Relaxed surfaces of RbCsIn11Ni9 (P-3m1)

Miller indices refer to the conventional cell with roughly a = 5.2 Å, c = 39.3 Å. A slab's termination, or an adsorbate's site, needn't be the most stable one. Unless it was free, the lattice is the bulk crystal's, which may come from another functional.

A (01-11) slab (10 Cs, 110 In, 90 Ni and 10 Rb atoms), relaxed in r2SCAN+rVV10 with the first 48 atoms held:
220
Lattice="5.2039 0 0 -2.602 39.4856 0 0 0 39.0192" pbc="T T F"
In 2.602 37.418 17.145
Ni 0 10.745 17.185
In 2.602 10.745 17.185
Cs 0 22.057 17.397
In 2.602 33.11 17.64
In 2.602 6.437 17.68
Ni 0 6.475 17.675
In 0 17.361 17.937
In 2.602 28.828 18.131
Ni -1.302 35.325 18.141
Ni 1.302 35.325 18.141
Rb 2.602 2.216 18.165
In 0 13.058 18.431
In 2.602 24.527 18.626
Ni -1.301 31.055 18.632
Ni 1.301 31.055 18.632
In 0 37.583 18.638
In 0 8.775 18.923
Ni 1.301 15.272 18.933
Ni 3.903 15.272 18.933
Ni -1.301 26.785 19.122
Ni 1.301 26.785 19.122
In 0 33.282 19.132
In 0 4.474 19.417
Ni 1.301 11.002 19.423
Ni 3.903 11.002 19.423
In 2.602 17.531 19.429
In 0 28.999 19.624
Rb 0 0.356 19.89
Ni 1.302 6.732 19.914
Ni 3.902 6.732 19.914
In 2.602 13.229 19.924
In 0 24.696 20.118
In 2.602 8.948 20.415
Ni 0 35.583 20.38
In 2.602 35.621 20.375
Cs 0 20.001 20.658
In 2.602 4.639 20.91
Ni 0 31.312 20.87
In 2.602 31.312 20.87
Ni 2.602 15.53 21.172
In 0 15.58 21.166
Ni 0 27.042 21.361
In 2.602 26.992 21.367
In 0 37.933 21.622
In 0 11.26 21.662
Ni 2.602 11.26 21.662
Cs 2.602 22.571 21.875
Rb 2.602 2.194 7.906
In 2.602 9.828 8.258
In 2.602 36.118 8.301
Ni 0 9.914 8.452
In 2.602 5.66 8.715
Cs 0 20.275 8.767
In 2.602 31.995 8.794
Ni 0 5.448 8.862
In 0 16.357 9.329
In 2.602 27.737 9.292
Ni -1.317 34.18 9.327
Ni 1.317 34.18 9.327
In 0 12.254 9.438
In 0 36.483 9.547
In 2.602 23.587 9.718
In 0 7.776 9.802
Ni -1.36 29.958 9.818
Ni 1.36 29.958 9.818
In 0 32.13 10.128
Ni 1.314 14.342 10.17
Ni 3.89 14.342 10.17
In 0 3.431 10.349
Ni -1.321 25.725 10.306
Ni 1.321 25.725 10.306
Ni 1.275 10.045 10.495
Ni 3.929 10.045 10.495
In 2.602 16.722 10.472
In 0 27.919 10.618
Rb 2.602 38.999 10.643
Ni 1.296 5.761 10.977
Ni 3.908 5.761 10.977
In 2.602 12.236 10.958
In 0 23.57 11.086
In 2.602 7.983 11.443
Ni 0 34.476 11.399
In 2.602 34.563 11.502
In 2.602 3.62 11.846
Ni 0 30.218 11.918
In 2.602 30.235 12.022
Ni 2.602 14.555 12.238
In 0 14.637 12.332
Ni 0 25.959 12.393
In 2.602 25.875 12.506
Cs 2.602 20.934 12.602
In 0 36.879 12.551
In 0 10.283 12.734
Ni 2.602 10.275 12.709
In 0 5.951 13.21
Ni 2.602 5.991 13.17
In 0 32.554 13.168
In 2.602 16.91 13.415
Rb 0 1.69 13.6
In 0 28.262 13.671
Ni -1.272 34.793 13.671
Ni 1.272 34.793 13.671
In 2.602 12.579 13.968
In 0 23.892 14.078
In 2.602 37.047 14.093
Ni -1.286 30.504 14.185
Ni 1.286 30.504 14.185
In 2.602 8.279 14.441
Ni 1.326 14.802 14.5
Ni 3.878 14.802 14.5
Ni -1.272 26.202 14.664
Ni 1.272 26.202 14.664
In 2.602 32.753 14.659
In 2.602 3.966 14.874
Ni 1.304 10.51 14.949
Ni 3.9 10.51 14.949
In 0 17.06 14.91
In 2.602 28.434 15.155
Ni 1.307 6.226 15.431
Ni 3.897 6.226 15.431
Rb 0 39.287 15.365
In 0 12.738 15.454
In 2.602 24.111 15.592
In 0 8.44 15.934
In 0 35.108 15.911
Ni 2.602 35.073 15.894
Cs 2.602 19.511 16.163
In 0 4.135 16.407
In 0 30.782 16.417
Ni 2.602 30.781 16.395
Ni 0 15.037 16.699
In 2.602 15.091 16.721
In 0 26.442 16.911
Ni 2.602 26.49 16.881
In 0 6.945 22.145
In 0 33.637 22.116
Ni 2.602 6.977 22.159
In 2.602 17.886 22.421
In 0 29.333 22.617
Ni -1.307 35.859 22.611
Ni 1.307 35.859 22.611
Rb 0 2.778 22.676
In 2.602 13.58 22.904
Ni -1.301 31.576 23.098
Ni 1.301 31.576 23.098
In 2.602 38.131 23.14
In 0 25.031 23.167
In 2.602 9.286 23.399
Ni 1.298 15.799 23.403
Ni 3.906 15.799 23.403
Ni -1.315 27.281 23.606
Ni 1.315 27.281 23.606
In 2.602 33.816 23.603
Ni 1.287 11.524 23.883
Ni 3.917 11.524 23.883
In 0 18.065 23.922
In 2.602 4.999 23.957
In 2.602 29.521 24.099
Rb 2.602 0.921 24.398
Ni 1.274 7.248 24.385
Ni 3.93 7.248 24.385
In 0 13.763 24.396
In 2.602 25.184 24.706
In 0 36.173 24.823
In 0 9.475 24.9
Ni 2.602 36.136 24.852
Cs 2.602 20.59 25.137
In 0 31.854 25.316
Ni 2.602 31.858 25.337
In 0 5.166 25.5
In 2.602 16.099 25.618
Ni 0 16.062 25.652
In 0 27.497 25.831
Ni 2.602 27.575 25.849
In 2.602 11.803 26.046
Ni 0 11.804 26.144
In 2.602 38.525 26.157
In 2.602 7.474 26.556
In 2.602 34.177 26.578
Ni 0 7.552 26.664
In 0 18.427 26.939
Cs 0 22.88 26.874
Ni -1.299 36.405 27.047
Ni 1.299 36.405 27.047
In 2.602 29.911 27.06
Rb 2.602 3.074 27.361
In 0 14.115 27.411
Ni -1.284 32.137 27.548
Ni 1.284 32.137 27.548
In 2.602 25.597 27.681
In 0 38.717 27.668
In 0 9.893 27.938
Ni 1.308 16.316 27.853
Ni 3.896 16.316 27.853
Ni -1.301 27.866 28.047
Ni 1.301 27.866 28.047
Ni 1.353 12.072 28.246
Ni 3.851 12.072 28.246
In 0 34.4 28.196
In 2.602 18.63 28.38
In 0 5.535 28.52
Ni 1.317 7.839 28.737
Ni 3.887 7.839 28.737
In 0 30.093 28.661
In 2.602 14.201 28.993
In 0 25.787 29.161
Ni 0 36.714 29.171
In 2.602 10.025 29.254
In 2.602 36.512 29.314
Ni 0 32.382 29.66
In 2.602 5.895 29.759
In 2.602 32.402 29.8
Ni 2.602 16.58 29.902
Rb 0 0.526 30.074
In 0 16.415 30.104
Ni 0 28.095 30.173
In 2.602 28.428 30.253
Cs 0 20.051 30.755
Cs 2.602 25.203 31.864
